Relaxed structures from a DFT study of the aqueous cleavage of the Si-N bond of Si(OH)3-NH2 (a cluster model of silicon nitride) by HF2⁻; 3 further explicit waters

They can include metastable forms and fragments. Learned potentials proposed many of the starting structures.

The reactants' complex (2 F, 12 H, 1 N, 6 O and 1 Si atoms, charge -1, singlet), relaxed in B3LYP-D4 in a continuum of water:
22
pbc="F F F"
O -0.654 -2.138 -0.265
Si -0.947 -0.55 -0.413
O -0.097 0.185 -1.578
O -2.523 -0.289 -0.495
N -0.35 0.216 1.142
F 2.358 -0.395 -1.559
F -3.407 1.965 -0.277
O 2.501 0.222 0.969
O 1.791 -2.866 -1.038
O -1.466 2.835 1.164
H 0.241 -2.484 -0.552
H 0.9 -0.004 -1.63
H 1.792 -3.389 -1.854
H -0.669 -0.288 1.978
H -0.691 1.204 1.234
H 0.698 0.244 1.177
H 2.871 1.111 1.066
H 2.545 0.025 -0.008
H 2.106 -1.955 -1.305
H -2.92 0.68 -0.417
H -2.273 2.572 0.629
H -1.807 3.099 2.031

The products' complex (2 F, 12 H, 1 N, 6 O and 1 Si atoms, charge -1, singlet), relaxed in B3LYP-D4 in a continuum of water:
22
pbc="F F F"
O -1.938 0.509 1.999
Si -1.49 -0.8 1.156
O -0.068 -1.441 1.628
O -1.538 -0.501 -0.437
N -0.022 -1.908 -2.056
F -2.583 -1.934 1.51
F -0.217 2.333 1.772
O -0.358 2.071 -0.857
O 2.163 0.991 -1.08
O 1.725 0.549 1.66
H -1.293 1.294 1.957
H 0.686 -0.783 1.664
H -0.948 -1.075 -1.076
H 0.764 -2.329 -1.553
H -0.517 -2.671 -2.524
H 0.379 -1.319 -2.791
H -0.867 1.233 -0.861
H -0.297 2.288 0.11
H 2.091 0.182 -1.609
H 1.257 1.392 -1.101
H 2.009 0.634 0.721
H 1.063 1.284 1.768

An intermediate (2 F, 12 H, 1 N, 6 O and 1 Si atoms, charge -1, singlet), relaxed in B3LYP-D4 in a continuum of water:
22
pbc="F F F"
O 0.155 -2.283 -0.561
Si -1.269 -1.405 -0.75
O -1.844 -1.078 -2.289
O -2 -0.734 0.573
N -0.111 0.158 -1.015
F -2.229 -2.814 -0.615
F 1.338 1.121 1.253
O 2.287 3.007 -0.278
O -1.136 1.521 1.858
O 2.053 -1.425 1.368
H 0.007 -3.231 -0.431
H -2.51 -1.71 -2.596
H -1.686 0.12 0.957
H 0.543 -0.006 -1.786
H -0.657 0.985 -1.275
H 0.457 0.428 -0.192
H 1.955 2.298 0.336
H 2.94 3.499 0.239
H -0.156 1.44 1.677
H -1.402 2.357 1.447
H 1.429 -1.789 0.706
H 1.836 -0.46 1.377
